Relaxed structures: Na4InBr5

Films of Na4InBr5 with (100) faces were cut to different thicknesses. Each has the bulk's composition, and bare surfaces. Indices refer to the conventional cell of the ordered crystal (I4/m). On the cubic axes of the simpler crystal in which Na and In aren't told apart, (100) is of the type {310}. The in-plane lattice was held at the bulk's, and all atoms relaxed.

Na4InBr5 (I4/m), relaxed in r2SCAN+D4:
{"group": "I4/m", "cell": {"a": 9.61, "c": 6.139}, "sites": [["Br", "2b", 0, 0, 0.5], ["Br", "8h", 0.1108, 0.6818, 0], ["In", "2a", 0, 0, 0], ["Na", "8h", 0.1078, 0.6975, 0.5]]}

The (100) surface of Na4InBr5 (I4/m), 4.8 Å film, relaxed in HSE06:
10
Lattice="9.7233 0 0 0 6.2201 0 0 0 16.7933" pbc="T T F"
Br 0.637 0 6.342
Na 0.696 3.11 6.55
Br 7.844 3.11 7.626
Na 7.834 0 7.862
Br 4.862 0 8.397
In 4.862 3.11 8.397
Na 1.889 0 8.932
Br 1.879 3.11 9.168
Na 9.027 3.11 10.243
Br 9.086 0 10.451

The (100) surface of Na4InBr5 (I4/m), 4.8 Å film, relaxed in PBEsol:
10
Lattice="9.5804 0 0 0 6.1193 0 0 0 16.7933" pbc="T T F"
Br 0.662 0 6.363
Na 0.732 3.06 6.56
Br 7.722 3.06 7.6
Na 7.717 0 7.833
Br 4.79 0 8.397
In 4.79 3.06 8.397
Na 1.864 0 8.96
Br 1.859 3.06 9.194
Na 8.849 3.06 10.233
Br 8.919 0 10.43

The (100) surface of Na4InBr5 (I4/m), 4.8 Å film, relaxed in r2SCAN:
10
Lattice="9.6527 0 0 0 6.1664 0 0 0 16.7933" pbc="T T F"
Br 0.686 0 6.37
Na 0.743 3.083 6.562
Br 7.794 3.083 7.582
Na 7.777 0 7.815
Br 4.826 0 8.397
In 4.826 3.083 8.397
Na 1.876 0 8.978
Br 1.859 3.083 9.211
Na 8.91 3.083 10.231
Br 8.967 0 10.424

The (100) surface of Na4InBr5 (I4/m), 4.8 Å film, relaxed in r2SCAN+D4:
10
Lattice="9.6105 0 0 0 6.1391 0 0 0 16.7933" pbc="T T F"
Br 0.738 0 6.39
Na 0.793 3.07 6.579
Br 7.774 3.07 7.527
Na 7.751 0 7.767
Br 4.805 0 8.397
In 4.805 3.07 8.397
Na 1.859 0 9.026
Br 1.837 3.07 9.266
Na 8.818 3.07 10.214
Br 8.873 0 10.403

The (100) surface of Na4InBr5 (I4/m), 9.6 Å film, relaxed in HSE06:
20
Lattice="9.7233 0 0 0 6.2201 0 0 0 21.5835" pbc="T T F"
Br 0.912 0 6.644
Na 0.877 3.11 6.821
Br 7.884 3.11 7.528
Na 7.969 0 7.73
In 4.835 3.11 7.992
Br 5.096 0 8.404
Na 2.007 0 9.326
Br 1.828 3.11 9.505
Na 8.701 3.11 10.388
Br 8.83 0 10.548
Br 5.754 3.11 11.035
Na 5.884 0 11.196
Br 3.034 0 12.078
Na 2.855 3.11 12.258
Br 9.489 3.11 13.18
In 0.027 0 13.591
Na 6.616 3.11 13.853
Br 6.701 0 14.055
Na 3.984 0 14.762
Br 3.95 3.11 14.94

The (100) surface of Na4InBr5 (I4/m), 9.6 Å film, relaxed in PBEsol:
20
Lattice="9.5804 0 0 0 6.1193 0 0 0 21.5835" pbc="T T F"
Br 0.91 0 6.663
Na 0.897 3.06 6.828
Br 7.759 3.06 7.557
Na 7.838 0 7.739
In 4.745 3.06 8.079
Br 4.994 0 8.445
Na 2 0 9.322
Br 1.816 3.06 9.515
Na 8.569 3.06 10.374
Br 8.718 0 10.555
Br 5.652 3.06 11.028
Na 5.801 0 11.209
Br 2.975 0 12.068
Na 2.79 3.06 12.262
Br 9.377 3.06 13.138
In 0.046 0 13.505
Na 6.532 3.06 13.844
Br 6.612 0 14.026
Na 3.894 0 14.756
Br 3.881 3.06 14.921

The (100) surface of Na4InBr5 (I4/m), 9.6 Å film, relaxed in r2SCAN:
20
Lattice="9.6527 0 0 0 6.1664 0 0 0 21.5835" pbc="T T F"
Br 0.921 0 6.668
Na 0.902 3.083 6.824
Br 7.826 3.083 7.556
Na 7.913 0 7.759
In 4.778 3.083 7.975
Br 5.048 0 8.432
Na 2.005 0 9.339
Br 1.816 3.083 9.516
Na 8.635 3.083 10.383
Br 8.782 0 10.575
Br 5.697 3.083 11.008
Na 5.844 0 11.2
Br 3.01 0 12.067
Na 2.822 3.083 12.244
Br 9.431 3.083 13.151
In 0.048 0 13.609
Na 6.566 3.083 13.825
Br 6.653 0 14.028
Na 3.924 0 14.76
Br 3.905 3.083 14.916

The (100) surface of Na4InBr5 (I4/m), 9.6 Å film, relaxed in r2SCAN+D4:
20
Lattice="9.6105 0 0 0 6.1391 0 0 0 21.5835" pbc="T T F"
Br 0.928 0 6.673
Na 0.908 3.07 6.814
Br 7.793 3.07 7.559
Na 7.879 0 7.766
In 4.746 3.07 7.948
Br 5.019 0 8.441
Na 1.99 0 9.352
Br 1.803 3.07 9.517
Na 8.591 3.07 10.384
Br 8.745 0 10.573
Br 5.671 3.07 11.01
Na 5.825 0 11.199
Br 3.002 0 12.066
Na 2.815 3.07 12.232
Br 9.397 3.07 13.142
In 0.059 0 13.635
Na 6.537 3.07 13.818
Br 6.622 0 14.024
Na 3.898 0 14.769
Br 3.877 3.07 14.911

The (100) surface of Na4InBr5 (I4/m), 14.4 Å film, relaxed in r2SCAN+D4:
30
Lattice="9.6105 0 0 0 6.1391 0 0 0 26.3737" pbc="T T F"
Br 0.974 0 6.622
Na 0.925 3.07 6.8
Br 7.78 3.07 7.443
Na 7.808 0 7.508
In 4.758 3.07 7.97
Br 4.972 0 8.499
Na 1.981 0 9.387
Br 1.807 3.07 9.552
Br 8.622 0 10.206
Na 8.583 3.07 10.348
Br 5.774 3.07 11.218
Na 5.852 0 11.281
Br 3.071 0 12.175
Na 2.952 3.07 12.265
In 0 0 13.187
Br 0 3.07 13.187
Na 6.658 3.07 14.108
Br 6.539 0 14.198
Na 3.759 0 15.092
Br 3.837 3.07 15.156
Na 1.027 3.07 16.026
Br 0.988 0 16.167
Br 7.804 3.07 16.822
Na 7.63 0 16.987
Br 4.639 0 17.875
In 4.852 3.07 18.404
Na 1.802 0 18.865
Br 1.83 3.07 18.931
Na 8.686 3.07 19.574
Br 8.637 0 19.751

The (100) surface of Na4InBr5 (I4/m), 19.2 Å film, relaxed in HSE06:
40
Lattice="9.7233 0 0 0 6.2201 0 0 0 31.1638" pbc="T T F"
Br 0.934 0 6.513
Na 0.878 3.11 6.708
Br 7.872 3.11 7.367
Na 7.929 0 7.495
In 4.867 3.11 8.018
Br 5.071 0 8.387
Na 2.012 0 9.234
Br 1.803 3.11 9.407
Br 8.749 0 10.238
Na 8.688 3.11 10.275
Br 5.846 3.11 11.127
Na 5.909 0 11.217
Br 3.086 0 12.043
Na 2.946 3.11 12.068
Br 9.626 3.11 13.148
In 0.051 0 13.224
Na 6.74 3.11 14.119
Br 6.633 0 14.213
Br 3.744 3.11 14.826
Na 3.827 0 15.04
Na 1.035 3.11 16.124
Br 1.117 0 16.338
Na 7.845 0 17.045
Br 7.952 3.11 16.951
In 4.811 3.11 17.94
Br 4.959 0 18.016
Na 1.916 0 19.096
Br 1.775 3.11 19.12
Na 8.676 3.11 19.947
Br 8.739 0 20.037
Na 5.897 0 20.889
Br 5.836 3.11 20.926
Br 3.059 0 21.757
Na 2.849 3.11 21.93
Br 9.514 3.11 22.777
In 9.718 0 23.146
Na 6.656 3.11 23.669
Br 6.713 0 23.797
Na 3.984 0 24.456
Br 3.928 3.11 24.651

The (100) surface of Na4InBr5 (I4/m), 19.2 Å film, relaxed in PBEsol:
40
Lattice="9.5804 0 0 0 6.1193 0 0 0 31.1638" pbc="T T F"
Br 0.96 0 6.604
Na 0.926 3.06 6.78
Br 7.776 3.06 7.467
Na 7.822 0 7.566
In 4.811 3.06 8.182
Br 5 0 8.504
Na 2.014 0 9.311
Br 1.811 3.06 9.481
Br 8.659 0 10.302
Na 8.581 3.06 10.326
Br 5.76 3.06 11.175
Na 5.854 0 11.289
Br 3.045 0 12.117
Na 2.885 3.06 12.133
In 0.066 0 13.247
Br 9.508 3.06 13.181
Na 6.652 3.06 14.143
Br 6.565 0 14.225
Br 3.717 3.06 14.86
Na 3.773 0 15.064
Na 1.017 3.06 16.1
Br 1.074 0 16.304
Br 7.806 3.06 16.939
Na 7.718 0 17.021
In 4.724 3.06 17.917
Br 4.862 0 17.983
Na 1.905 0 19.03
Br 1.745 3.06 19.047
Na 8.516 3.06 19.875
Br 8.611 0 19.989
Na 5.789 0 20.838
Br 5.712 3.06 20.861
Br 2.979 0 21.683
Na 2.776 3.06 21.853
Br 9.371 3.06 22.659
In 9.559 0 22.981
Na 6.548 3.06 23.597
Br 6.595 0 23.697
Na 3.865 0 24.384
Br 3.83 3.06 24.56

The (100) surface of Na4InBr5 (I4/m), 19.2 Å film, relaxed in r2SCAN:
40
Lattice="9.6527 0 0 0 6.1664 0 0 0 31.1638" pbc="T T F"
Br 0.954 0 6.571
Na 0.912 3.083 6.747
Br 7.822 3.083 7.429
Na 7.874 0 7.539
In 4.815 3.083 8.019
Br 5.032 0 8.453
Na 2.012 0 9.287
Br 1.795 3.083 9.454
Br 8.703 0 10.274
Na 8.626 3.083 10.307
Br 5.787 3.083 11.116
Na 5.883 0 11.255
Br 3.074 0 12.077
Na 2.917 3.083 12.086
In 0.064 0 13.244
Br 9.55 3.083 13.157
Na 6.683 3.083 14.122
Br 6.591 0 14.22
Br 3.719 3.083 14.82
Na 3.795 0 15.05
Na 1.031 3.083 16.113
Br 1.107 0 16.344
Br 7.888 3.083 16.944
Na 7.796 0 17.042
In 4.762 3.083 17.92
Br 4.929 0 18.006
Na 1.91 0 19.078
Br 1.752 3.083 19.087
Na 8.596 3.083 19.909
Br 8.692 0 20.048
Na 5.853 0 20.857
Br 5.776 3.083 20.889
Br 3.031 0 21.71
Na 2.814 3.083 21.877
Br 9.447 3.083 22.71
In 0.012 0 23.145
Na 6.605 3.083 23.625
Br 6.657 0 23.734
Na 3.914 0 24.417
Br 3.873 3.083 24.593

The (100) surface of Na4InBr5 (I4/m), 19.2 Å film, relaxed in r2SCAN+D4:
40
Lattice="9.6105 0 0 0 6.1391 0 0 0 31.1638" pbc="T T F"
Br 0.948 0 6.6
Na 0.89 3.07 6.771
Br 7.773 3.07 7.455
Na 7.832 0 7.571
In 4.758 3.07 7.943
Br 4.995 0 8.484
Na 1.977 0 9.331
Br 1.763 3.07 9.478
Br 8.654 0 10.293
Na 8.567 3.07 10.343
Br 5.762 3.07 11.169
Na 5.851 0 11.288
Br 3.052 0 12.095
Na 2.902 3.07 12.099
Br 9.519 3.07 13.171
In 0.057 0 13.266
Na 6.652 3.07 14.123
Br 6.557 0 14.235
Br 3.7 3.07 14.825
Na 3.775 0 15.059
Na 1.03 3.07 16.105
Br 1.105 0 16.338
Br 7.859 3.07 16.928
Na 7.764 0 17.041
In 4.748 3.07 17.898
Br 4.896 0 17.993
Na 1.903 0 19.065
Br 1.754 3.07 19.069
Na 8.564 3.07 19.875
Br 8.654 0 19.995
Na 5.849 0 20.821
Br 5.762 3.07 20.871
Br 3.042 0 21.686
Na 2.828 3.07 21.833
Br 9.42 3.07 22.679
In 0.048 0 23.221
Na 6.584 3.07 23.593
Br 6.643 0 23.709
Na 3.916 0 24.393
Br 3.857 3.07 24.564
